Relaxed structures from a DFT study of these cases:
- an O vacancy with added H near the interface of amorphous Al2O3 on amorphous InGaZnO4
- an O vacancy near the interface of amorphous Al2O3 on amorphous InGaZnO4

They can include metastable forms and reference structures, such as a clean host or a free molecule. Learned potentials proposed many of the starting structures, and made any amorphous part.

A periodic cell (Al52Ga20HIn20O157Zn20, charge +3), relaxed in r2SCAN:
270
Lattice="11 0 0 0 11 0 0 0 25.6374" pbc="T T T"
O 7.576 9.499 0.222
O 0.28 9.928 0.236
Ga 8.3 3.77 0.324
In 2.577 3.948 0.519
O 5.66 7.183 0.593
Zn 3.588 0.536 0.711
Zn 7.011 0.28 0.753
In 9.408 9.103 1.046
Ga 5.69 5.309 1.071
O 8.962 5.353 1.082
In 3.57 7.52 1.103
O 1.397 7.732 1.149
O 5.877 3.26 1.175
In 10.948 6.154 1.169
O 3.838 5.385 1.355
O 9.1 2.683 1.614
O 0.415 0.986 1.746
O 3.114 2.192 1.684
Zn 10.998 2.914 1.655
O 3.298 9.868 1.696
Zn 1.426 9.649 1.858
O 0.938 4.501 2.164
O 5.786 0.309 2.38
O 8.719 10.668 2.393
O 9.594 7.572 2.532
Ga 5.721 2.147 2.56
O 6.377 5.611 2.853
Zn 8.418 5.845 2.927
Ga 10.296 0.349 3.037
O 4.273 7.726 3.107
Ga 2.816 2.044 3.476
Zn 8.804 2.933 3.497
O 0.306 9.755 3.478
In 4.192 9.913 3.587
O 0.965 6.726 3.716
O 7.103 2.157 3.804
O 4.557 2.744 3.893
Zn 4.931 4.756 3.927
Ga 1.28 4.89 3.977
Ga 10.654 8.002 3.988
In 7.307 10.954 4.092
O 9.338 4.6 4.246
Zn 2.799 7.135 4.21
O 1.55 3.028 4.309
In 6.007 7.364 4.298
O 2.885 0.458 4.413
O 10.032 1.494 4.447
O 5.954 9.434 4.537
O 3.152 5.218 4.574
O 7.903 6.951 5.002
Zn 1.464 10.182 5.023
O 2.84 8.84 5.105
Ga 5.762 2.508 5.446
O 8.687 10.047 5.418
O 6.155 4.328 5.495
Zn 0.105 2.942 5.626
O 10.621 8.161 5.799
O 6.641 0.985 5.933
O 0.815 4.914 5.928
In 8.249 5.043 5.94
O 5.025 6.844 6.125
In 9.677 0.554 6.393
In 2.777 4.123 6.405
O 4.185 2.436 6.551
In 8.612 8.265 6.587
Zn 2.826 0.967 6.743
Zn 0.225 6.535 6.741
O 0.684 10.757 6.7
In 3.768 8.253 6.892
O 9.737 2.615 7.012
O 1.528 2.506 7.095
O 4.153 10.401 7.154
Zn 5.622 5.381 7.322
O 9.337 6.342 7.4
O 1.673 7.676 7.623
In 6.318 10.844 7.588
O 7.396 4.426 7.768
O 7.017 8.872 7.833
Ga 0.708 9.279 7.819
O 8.402 0.429 8.101
O 3.977 4.535 8.105
In 8.064 2.556 8.446
Ga 4.351 2.69 8.516
O 6.038 1.869 8.598
In 0.259 3.05 8.685
O 10.043 9.054 8.653
O 3.25 1.175 8.989
Zn 8.459 5.53 9.02
O 4.109 8.361 8.994
Ga 3.756 10.281 8.996
O 5.888 6.107 9.236
O 1.867 9.831 9.237
O 9.45 3.833 9.545
Zn 2.188 7.696 9.62
In 6.226 8.123 9.598
O 10.813 1.287 9.789
O 5.507 10.407 9.834
In 9.31 10.875 9.915
Zn 1.573 0.593 9.996
O 1.667 3.888 9.976
Ga 4.605 5.229 10.205
Ga 9.906 7.88 10.154
O 8.246 7.03 10.286
O 4.503 3.349 10.389
O 0.448 6.966 10.426
Zn 6.067 1.364 10.485
O 8.017 1.459 10.59
O 3.154 6.365 10.706
Ga 2.821 3.005 11.193
O 9.714 9.367 11.312
In 9.4 2.782 11.457
In 1.155 5.336 11.565
O 2.195 1.343 11.658
O 3.085 9.133 11.722
Zn 4.625 10.264 11.71
Ga 4.154 7.454 11.912
O 5.391 5.87 11.979
O 5.722 8.574 12.014
O 5.116 1.052 12.145
Zn 7.47 6.116 12.064
O 0.072 3.613 12.228
O 8.156 4.308 12.272
O 2.775 4.228 12.557
O 10.085 1.122 12.811
Ga 0.943 1.217 12.996
Ga 9.717 8.904 13.091
O 8.194 7.763 13.209
Ga 2.17 9.018 13.33
Zn 4.12 5.205 13.403
O 3.296 7.231 13.513
O 0.444 8.222 13.542
Ga 6.151 1.088 13.559
O 0.441 5.596 13.667
Ga 6.6 8.524 13.711
Al 7.948 3.867 13.943
O 1.519 10.706 13.894
O 7.514 2.12 14
Al 0.153 3.906 14.006
O 6.385 10.35 14.248
O 1.092 2.438 14.331
O 6.946 5.091 14.573
O 9.48 9.969 14.557
In 9.38 1.105 14.815
O 9.52 3.537 14.766
Al 0.531 6.91 14.761
O 3.089 9.174 15.068
O 5.806 7.645 15.218
Al 3.627 7.477 15.34
O 4.166 5.671 15.352
H 4.201 1.017 15.468
O 5.145 1.357 15.47
Al 1.968 10.422 15.632
O 1.975 6.719 15.721
O 3.124 3.405 15.845
Al 5.889 5.717 15.756
O 10.271 7.322 15.925
Al 9.873 9.103 16.039
Al 6.301 10.928 15.952
Al 1.495 2.457 16.078
O 0.703 4.211 16.056
Al 2.442 5.026 16.098
O 2.481 0.972 16.245
O 7.939 0.345 16.305
O 0.488 9.779 16.423
O 10.656 1.809 16.511
Al 4.588 2.89 16.599
Al 9.933 3.518 16.628
O 8.265 8.475 16.556
O 5.792 4.137 16.809
O 5.515 9.707 16.849
Al 8.893 6.786 16.931
Al 6.553 8.229 16.915
O 8.976 5.027 16.983
O 6.891 6.399 17.207
O 8.154 2.747 17.268
O 4.013 7.598 17.293
Al 7.387 4.268 17.548
O 2.788 10.135 17.708
Al 7.983 1.136 17.885
O 2.576 5.162 17.866
Al 4.209 9.231 17.928
O 4.344 1.954 18.02
O 1.626 2.542 18.044
Al 1.055 9.582 18.126
Al 2.701 1.005 18.214
Al 2.821 6.811 18.375
O 10.391 3.482 18.486
O 1.476 7.911 18.528
O 6.506 0.477 18.608
Al 10.957 1.754 18.644
Al 1.231 4.253 18.68
O 6.686 8.387 18.73
O 10.324 9.09 18.675
O 0.965 0.217 18.848
O 9.402 0.787 18.828
O 9.005 6.825 18.822
O 0.171 5.707 18.883
Al 7.196 6.696 19.126
O 7.573 4.779 19.248
Al 9.532 4.955 19.202
Al 10.849 7.422 19.246
Al 5.173 1.46 19.542
O 4.572 9.293 19.686
Al 9.534 10.269 19.722
Al 6.398 9.889 19.839
O 3.412 0.814 19.934
O 3.517 6.696 19.993
O 5.989 6.317 20.348
O 0.496 1.928 20.448
O 1.913 4.226 20.376
O 6.07 2.783 20.457
O 8.028 10.065 20.499
Al 0.996 0.211 20.761
Al 4.894 7.706 20.822
O 2.03 9.727 20.829
O 5.671 0.317 20.895
Al 6.146 4.575 20.858
O 9.743 4.793 20.938
O 0.087 7.453 20.989
Al 3.746 10.364 21.018
Al 2.975 5.452 21.113
O 10.455 10.421 21.154
Al 1.315 2.991 21.522
O 6.252 8.723 21.482
O 4.401 4.526 21.651
Al 0.065 5.793 21.849
Al 1.65 8.182 21.798
Al 6.661 1.639 21.857
O 3.629 8.334 22.007
O 1.84 6.304 22.162
Al 7.622 9.601 22.173
O 8.312 2.353 22.271
O 7.208 4.853 22.316
Al 8.9 4.215 22.428
O 2.699 2.474 22.547
O 1.052 0.477 22.56
O 0.407 3.994 22.628
O 3.906 10.953 22.776
Al 10.631 10.264 22.929
O 7.033 0.1 23.027
Al 4.166 3.349 22.957
O 9.091 9.082 23.026
O 5.634 2.377 23.138
O 9.787 5.951 23.107
O 0.781 8.858 23.287
Al 2.511 0.864 23.351
O 5.039 6.487 23.444
Al 4.16 7.953 23.645
Al 6.575 5.785 23.706
Al 9.282 7.467 23.8
Al 5.389 10.864 23.777
Al 8.745 1.748 23.904
O 10.038 0.559 24.21
O 9.34 3.561 24.229
O 7.577 7.183 24.202
O 5.378 9.15 24.251
Al 0.124 3.956 24.351
O 4.085 3.486 24.712
O 2.848 8.065 24.783
O 2.182 0.531 25.003
Al 5.743 2.659 25.042
Al 1.059 8.402 25.032
O 6.684 4.627 25.081
O 7.529 1.975 25.196
O 1.018 5.182 25.206
O 10.283 7.67 25.248
Al 6.564 8.248 25.211
O 5.23 0.83 25.267
O 0.638 2.6 25.353
Al 0.476 0.765 25.525

A periodic cell (Al52Ga20HIn20O157Zn20, charge +3), relaxed in r2SCAN:
270
Lattice="11 0 0 0 11 0 0 0 25.6374" pbc="T T T"
O 7.577 9.498 0.231
O 0.279 9.93 0.233
Ga 8.289 3.77 0.314
In 2.573 3.955 0.501
O 5.654 7.175 0.56
Zn 6.993 0.279 0.735
Zn 3.582 0.543 0.701
Ga 5.686 5.31 1.064
O 8.958 5.353 1.071
In 3.571 7.527 1.084
O 1.398 7.733 1.135
In 9.413 9.108 1.053
O 5.888 3.264 1.17
In 10.947 6.158 1.167
O 3.834 5.391 1.341
O 9.09 2.685 1.607
Zn 10.987 2.917 1.64
O 3.317 9.843 1.642
O 0.413 0.993 1.743
O 3.113 2.209 1.657
Zn 1.441 9.658 1.848
O 0.932 4.497 2.164
O 5.792 0.312 2.368
O 8.739 10.662 2.418
O 9.604 7.57 2.533
Ga 5.741 2.15 2.558
O 6.382 5.615 2.846
Zn 8.423 5.843 2.918
Ga 10.316 0.352 3.053
O 4.293 7.729 3.09
Ga 2.819 2.053 3.449
Zn 8.809 2.93 3.493
O 0.329 9.758 3.475
In 4.226 9.917 3.535
O 0.984 6.736 3.7
O 7.114 2.146 3.806
O 4.564 2.746 3.88
Zn 4.943 4.757 3.928
Ga 1.301 4.899 3.966
Ga 10.675 8.01 3.982
In 7.326 10.96 4.105
O 9.328 4.599 4.246
Zn 2.814 7.151 4.196
O 2.893 0.43 4.285
O 1.589 3.04 4.338
In 6.016 7.367 4.299
O 10.056 1.506 4.463
O 5.973 9.438 4.522
O 3.168 5.237 4.569
O 7.91 6.96 5.009
Zn 1.515 10.212 5.003
O 2.869 8.848 5.094
O 8.707 10.078 5.45
Ga 5.728 2.498 5.453
O 6.144 4.313 5.502
Zn 0.092 2.98 5.628
O 10.635 8.175 5.794
O 6.622 0.988 5.938
O 0.814 4.931 5.902
In 8.235 5.046 5.936
O 5.06 6.859 6.145
In 9.707 0.579 6.423
In 2.769 4.113 6.385
O 4.145 2.408 6.551
In 8.627 8.28 6.589
Zn 0.235 6.547 6.724
O 0.748 10.783 6.7
Zn 2.741 0.979 6.886
In 3.79 8.276 6.878
O 9.714 2.651 7.026
O 1.484 2.549 7.128
O 4.141 10.414 7.181
Zn 5.614 5.391 7.346
O 9.351 6.347 7.394
O 1.693 7.681 7.61
In 6.312 10.861 7.602
O 7.386 4.451 7.772
O 7.023 8.887 7.838
Ga 0.738 9.288 7.809
O 8.395 0.448 8.113
O 3.97 4.539 8.082
In 8.045 2.575 8.46
Ga 4.346 2.713 8.511
O 6.025 1.888 8.619
O 10.059 9.071 8.613
In 0.214 3.075 8.723
O 3.243 1.192 9.002
Zn 8.472 5.544 9.003
O 4.122 8.355 8.991
Ga 3.764 10.275 9.025
O 5.906 6.103 9.302
O 1.884 9.817 9.254
O 9.399 3.846 9.613
Zn 2.221 7.659 9.59
In 6.219 8.142 9.592
O 10.833 1.254 9.706
O 5.505 10.425 9.848
In 9.304 10.913 9.931
Zn 1.57 0.578 10.007
O 1.651 3.909 9.978
Ga 9.934 7.906 10.107
Ga 4.637 5.24 10.291
O 8.273 7.056 10.258
O 4.495 3.368 10.401
O 0.46 6.97 10.392
Zn 6.048 1.401 10.52
O 8.003 1.501 10.586
O 3.184 6.386 10.744
Ga 2.807 3.008 11.176
O 9.743 9.38 11.281
In 1.118 5.34 11.546
In 9.266 2.83 11.569
O 2.189 1.351 11.653
O 3.148 9.166 11.766
Zn 4.688 10.303 11.758
Ga 4.181 7.482 11.95
Zn 7.514 6.204 11.973
O 5.772 8.572 11.982
O 5.398 5.869 12.074
O 5.145 1.09 12.19
O 10.992 3.644 12.212
O 2.717 4.222 12.546
O 8.067 4.432 12.46
O 10.109 1.111 12.785
Ga 0.953 1.222 13.001
Ga 9.77 8.906 13.055
O 8.248 7.761 13.176
Ga 2.189 9.07 13.339
Zn 4.008 5.219 13.418
O 3.3 7.224 13.537
O 0.49 8.224 13.501
Ga 6.098 1.167 13.682
O 0.45 5.6 13.655
Ga 6.692 8.608 13.661
O 7.643 2.08 13.82
O 1.537 10.732 13.923
Al 0.148 3.913 13.986
Al 7.95 3.814 14.078
O 6.436 10.358 14.239
O 1.084 2.458 14.322
O 9.495 9.947 14.521
Al 0.563 6.919 14.729
In 9.389 1.079 14.798
O 9.557 3.55 14.781
O 5.972 7.639 15.147
O 3.066 9.159 15.085
O 6.979 4.651 15.24
O 4.211 5.682 15.362
Al 3.543 7.465 15.365
O 5.43 1.428 15.456
Al 5.902 5.911 15.678
O 1.969 6.658 15.726
Al 1.998 10.45 15.669
O 3.112 3.384 15.814
O 10.347 7.365 15.907
Al 9.89 9.134 16.023
Al 6.327 10.955 15.959
Al 1.451 2.453 16.087
O 0.71 4.209 16.101
Al 2.437 4.978 16.135
O 8.012 0.275 16.322
O 2.412 0.995 16.321
O 0.49 9.801 16.426
O 10.644 1.81 16.503
Al 4.479 2.542 16.459
Al 9.927 3.516 16.634
O 8.323 8.423 16.571
O 5.546 9.675 16.816
Al 6.619 8.24 16.924
O 9.034 5.074 16.974
Al 9.055 6.811 16.974
O 8.126 2.781 17.155
O 5.52 3.964 17.184
O 6.767 6.362 17.223
Al 7.347 4.343 17.305
O 3.987 7.597 17.266
O 2.777 10.107 17.702
Al 7.986 1.179 17.849
H 4.959 4.271 17.911
O 2.605 5.151 17.896
Al 4.226 9.234 17.896
O 4.278 1.809 18.012
O 1.601 2.555 18.083
Al 1.044 9.569 18.129
Al 2.648 0.975 18.242
Al 2.815 6.817 18.385
O 10.352 3.469 18.486
O 1.456 7.893 18.525
O 6.515 0.486 18.573
Al 10.945 1.762 18.663
Al 1.207 4.256 18.684
O 6.704 8.368 18.726
O 10.319 9.088 18.683
O 0.946 0.21 18.85
O 9.383 0.818 18.83
O 8.996 6.832 18.83
O 0.141 5.702 18.861
O 7.559 4.763 19.122
Al 7.18 6.648 19.093
Al 9.477 4.93 19.172
Al 10.835 7.415 19.267
Al 5.15 1.421 19.529
O 4.577 9.28 19.66
Al 9.527 10.291 19.711
Al 6.402 9.877 19.823
O 3.357 0.783 19.987
O 3.516 6.694 19.998
O 5.979 6.283 20.324
O 6.037 2.77 20.439
O 1.885 4.243 20.385
O 0.481 1.921 20.461
O 8.025 10.068 20.489
Al 1.002 0.204 20.759
Al 4.908 7.688 20.822
O 1.993 9.686 20.808
O 5.677 0.3 20.873
Al 6.125 4.551 20.852
O 9.711 4.791 20.919
O 0.067 7.436 21
Al 3.714 10.304 21.026
Al 2.963 5.453 21.121
O 10.445 10.432 21.147
Al 1.304 2.99 21.521
O 6.262 8.705 21.466
O 4.384 4.512 21.641
Al 6.651 1.626 21.834
Al 0.047 5.776 21.842
Al 1.624 8.171 21.8
O 3.638 8.372 21.985
O 1.833 6.311 22.168
Al 7.622 9.596 22.159
O 8.298 2.349 22.255
O 7.191 4.842 22.301
Al 8.882 4.206 22.413
O 1.058 0.454 22.556
O 2.681 2.475 22.552
O 0.389 3.996 22.62
O 3.902 10.947 22.772
Al 4.159 3.335 22.947
Al 10.622 10.263 22.92
O 7.031 0.096 23.014
O 9.086 9.078 23.019
O 5.624 2.361 23.123
O 9.775 5.942 23.103
Al 2.51 0.859 23.345
O 0.766 8.853 23.284
O 5.038 6.508 23.374
Al 4.161 7.971 23.625
Al 6.563 5.791 23.686
Al 9.279 7.464 23.795
Al 5.387 10.871 23.766
Al 8.733 1.743 23.888
O 10.031 0.559 24.198
O 9.323 3.557 24.216
O 7.571 7.183 24.189
O 5.383 9.156 24.244
Al 0.104 3.959 24.344
O 4.087 3.492 24.699
O 2.844 8.06 24.758
O 2.174 0.539 24.998
Al 5.741 2.663 25.031
Al 1.055 8.401 25.025
O 6.671 4.629 25.061
O 7.521 1.973 25.185
O 1.008 5.181 25.2
O 10.276 7.671 25.246
Al 6.569 8.253 25.202
O 5.225 0.835 25.258
O 0.619 2.602 25.343
Al 0.468 0.767 25.518

A periodic cell (Al52Ga20HIn20O157Zn20, charge +3), relaxed in r2SCAN:
270
Lattice="11 0 0 0 11 0 0 0 25.6374" pbc="T T T"
O 7.57 9.496 0.231
O 0.272 9.928 0.248
Ga 8.298 3.767 0.326
In 2.579 3.955 0.517
O 5.678 7.192 0.636
Zn 6.98 0.273 0.727
Zn 3.57 0.538 0.702
Ga 5.693 5.312 1.08
O 8.973 5.343 1.097
In 3.575 7.522 1.1
In 9.402 9.098 1.055
O 5.87 3.252 1.183
In 10.951 6.154 1.169
O 1.394 7.73 1.157
O 3.841 5.388 1.364
O 9.097 2.674 1.616
Zn 10.995 2.917 1.646
O 0.422 0.991 1.749
O 3.112 2.197 1.676
O 3.311 9.856 1.678
Zn 1.436 9.65 1.852
O 0.941 4.497 2.177
O 5.797 0.301 2.386
O 8.738 10.65 2.424
O 9.604 7.57 2.55
Ga 5.742 2.14 2.57
O 6.392 5.596 2.87
Zn 8.438 5.836 2.938
Ga 10.314 0.347 3.042
O 4.292 7.723 3.11
Ga 2.828 2.044 3.466
Zn 8.812 2.923 3.496
O 0.327 9.755 3.484
In 4.231 9.911 3.559
O 0.981 6.728 3.734
O 7.117 2.142 3.819
O 4.57 2.74 3.9
Zn 4.948 4.747 3.943
Ga 1.304 4.892 3.979
Ga 10.674 8.009 3.995
In 7.327 10.945 4.102
Zn 2.812 7.144 4.204
O 1.595 3.034 4.344
O 9.353 4.581 4.259
In 6.032 7.352 4.292
O 2.921 0.445 4.362
O 10.059 1.492 4.457
O 5.98 9.419 4.54
O 3.176 5.23 4.597
O 7.925 6.939 5.018
Zn 1.517 10.204 4.99
O 2.872 8.844 5.105
Ga 5.75 2.487 5.458
O 6.162 4.302 5.519
O 8.697 10.051 5.455
Zn 0.1 2.963 5.623
O 10.646 8.177 5.813
O 6.617 0.962 5.938
O 0.825 4.913 5.925
In 8.265 5.026 5.95
O 5.085 6.84 6.149
In 9.716 0.557 6.401
In 2.779 4.104 6.401
O 4.167 2.424 6.577
In 8.631 8.256 6.601
Zn 0.242 6.532 6.729
O 0.76 10.781 6.689
Zn 2.779 0.948 6.832
In 3.807 8.251 6.875
O 9.723 2.628 7.011
O 1.515 2.527 7.121
O 4.183 10.38 7.183
Zn 5.665 5.383 7.335
O 9.363 6.329 7.405
O 1.708 7.655 7.599
In 6.338 10.809 7.591
O 7.405 4.434 7.787
Ga 0.759 9.268 7.764
O 7.06 8.847 7.897
O 8.408 0.427 8.084
O 4.006 4.535 8.13
In 8.049 2.548 8.456
Ga 4.345 2.634 8.529
O 6.033 1.832 8.626
O 10.088 9.079 8.594
In 0.231 3.052 8.696
O 3.235 1.124 8.974
Zn 8.499 5.515 9.031
O 4.13 8.317 8.982
Ga 3.783 10.236 9.028
O 1.888 9.783 9.237
O 5.92 6.068 9.344
O 9.432 3.81 9.584
Zn 2.223 7.674 9.591
In 6.218 8.094 9.643
O 10.836 1.258 9.73
O 5.521 10.35 9.88
In 9.318 10.888 9.891
Zn 1.571 0.538 10.004
O 1.634 3.916 9.971
Ga 4.478 5.167 10.042
Ga 10.01 7.944 10.093
O 8.403 7.032 10.29
O 4.424 3.307 10.38
O 0.496 6.97 10.402
Zn 6.066 1.317 10.519
O 8.014 1.46 10.551
O 3.175 6.355 10.702
Ga 2.756 2.997 11.197
O 9.803 9.406 11.278
In 9.338 2.737 11.515
O 2.154 1.335 11.648
In 1.055 5.318 11.556
O 3.155 9.122 11.762
Zn 4.73 10.209 11.799
Ga 4.126 7.406 11.942
O 5.768 8.38 12
O 5.128 5.567 12.083
Zn 8.317 6.297 12.142
O 5.128 1.028 12.158
O 10.987 3.612 12.246
O 8.193 4.442 12.273
H 6.03 5.353 12.364
O 2.59 4.196 12.574
O 10.092 1.05 12.783
Ga 0.939 1.2 13.016
Ga 9.839 9.075 13.089
O 8.333 7.88 13.233
Ga 2.203 9.039 13.354
O 3.269 7.184 13.528
O 0.482 8.245 13.527
Zn 3.824 5.135 13.565
O 0.273 5.64 13.634
Ga 6.067 1.188 13.655
O 7.596 2.144 13.725
Ga 6.649 8.514 13.727
Al 7.928 3.889 13.929
O 1.549 10.713 13.91
Al 0.116 3.928 14.035
O 6.396 10.329 14.185
O 1.022 2.434 14.332
O 6.878 5.09 14.517
O 9.524 10.015 14.597
In 9.345 1.134 14.804
O 9.475 3.55 14.778
Al 0.498 6.927 14.756
O 3.095 9.162 15.071
O 5.821 7.63 15.197
O 5.384 1.448 15.4
O 4.135 5.684 15.413
Al 3.601 7.472 15.369
O 1.944 6.693 15.697
Al 2.002 10.437 15.664
O 3.103 3.402 15.814
Al 5.866 5.68 15.766
O 10.257 7.331 15.936
Al 6.26 10.96 15.894
O 0.671 4.231 16.017
Al 1.449 2.474 16.078
Al 2.424 5.011 16.145
Al 9.868 9.119 16.08
O 7.931 0.322 16.28
O 2.351 0.993 16.315
Al 4.611 2.737 16.436
O 0.505 9.756 16.416
O 10.612 1.835 16.522
O 8.249 8.468 16.543
Al 9.876 3.519 16.647
O 5.761 4.094 16.766
O 5.512 9.72 16.823
Al 8.872 6.788 16.933
Al 6.537 8.24 16.894
O 8.918 5.028 16.977
O 6.843 6.401 17.208
O 8.131 2.739 17.266
O 3.984 7.615 17.292
Al 7.328 4.24 17.555
O 2.78 10.137 17.692
Al 7.968 1.116 17.855
O 2.529 5.184 17.894
Al 4.213 9.255 17.912
O 4.342 1.922 17.952
O 1.589 2.586 18.062
Al 1.05 9.594 18.117
Al 2.682 1.04 18.177
Al 2.8 6.832 18.386
O 10.348 3.499 18.495
O 1.454 7.926 18.544
O 6.507 0.473 18.621
Al 10.935 1.767 18.638
O 10.293 9.097 18.644
Al 1.196 4.269 18.713
O 6.656 8.398 18.718
O 0.947 0.223 18.849
O 9.383 0.79 18.82
O 8.967 6.83 18.821
O 0.131 5.721 18.889
Al 7.155 6.703 19.11
O 7.529 4.78 19.249
Al 9.491 4.968 19.206
Al 10.824 7.437 19.247
Al 5.157 1.484 19.497
O 4.553 9.315 19.68
Al 9.521 10.277 19.712
Al 6.386 9.908 19.823
O 3.387 0.868 19.911
O 3.498 6.706 19.994
O 0.47 1.936 20.449
O 1.884 4.244 20.401
O 5.968 6.336 20.357
O 6.044 2.794 20.45
O 8.015 10.069 20.498
Al 0.986 0.219 20.751
Al 4.868 7.732 20.807
O 2.051 9.755 20.849
O 5.628 0.332 20.883
Al 6.131 4.589 20.854
O 9.713 4.811 20.94
O 0.076 7.471 20.989
Al 3.757 10.441 20.986
Al 2.957 5.468 21.123
O 10.453 10.409 21.14
Al 1.293 2.99 21.529
O 6.225 8.74 21.483
O 4.386 4.546 21.662
Al 6.633 1.649 21.846
Al 0.045 5.805 21.844
Al 1.655 8.194 21.802
O 3.611 8.281 22.024
O 1.812 6.306 22.174
Al 7.606 9.603 22.166
O 8.292 2.356 22.271
O 7.194 4.856 22.322
Al 8.889 4.215 22.428
O 1.027 0.496 22.556
O 2.683 2.484 22.556
O 0.367 3.986 22.629
O 3.89 10.956 22.772
Al 10.618 10.267 22.919
O 7.009 0.102 23.016
Al 4.153 3.361 22.959
O 9.076 9.086 23.023
O 5.621 2.388 23.139
O 9.779 5.955 23.116
Al 2.492 0.866 23.344
O 0.772 8.87 23.292
O 5.026 6.462 23.536
Al 6.576 5.778 23.721
Al 4.149 7.934 23.655
Al 9.275 7.474 23.801
Al 5.371 10.853 23.77
Al 8.728 1.745 23.9
O 10.021 0.556 24.211
O 9.322 3.559 24.238
O 7.574 7.182 24.21
O 5.365 9.143 24.259
Al 0.107 3.954 24.352
O 4.08 3.487 24.718
O 2.837 8.067 24.793
O 2.166 0.528 24.997
Al 5.733 2.654 25.043
Al 1.051 8.407 25.033
O 6.693 4.626 25.102
O 7.515 1.966 25.198
O 1.013 5.173 25.212
Al 6.556 8.243 25.216
O 5.216 0.824 25.262
O 10.277 7.672 25.253
O 0.62 2.598 25.353
Al 0.461 0.763 25.521
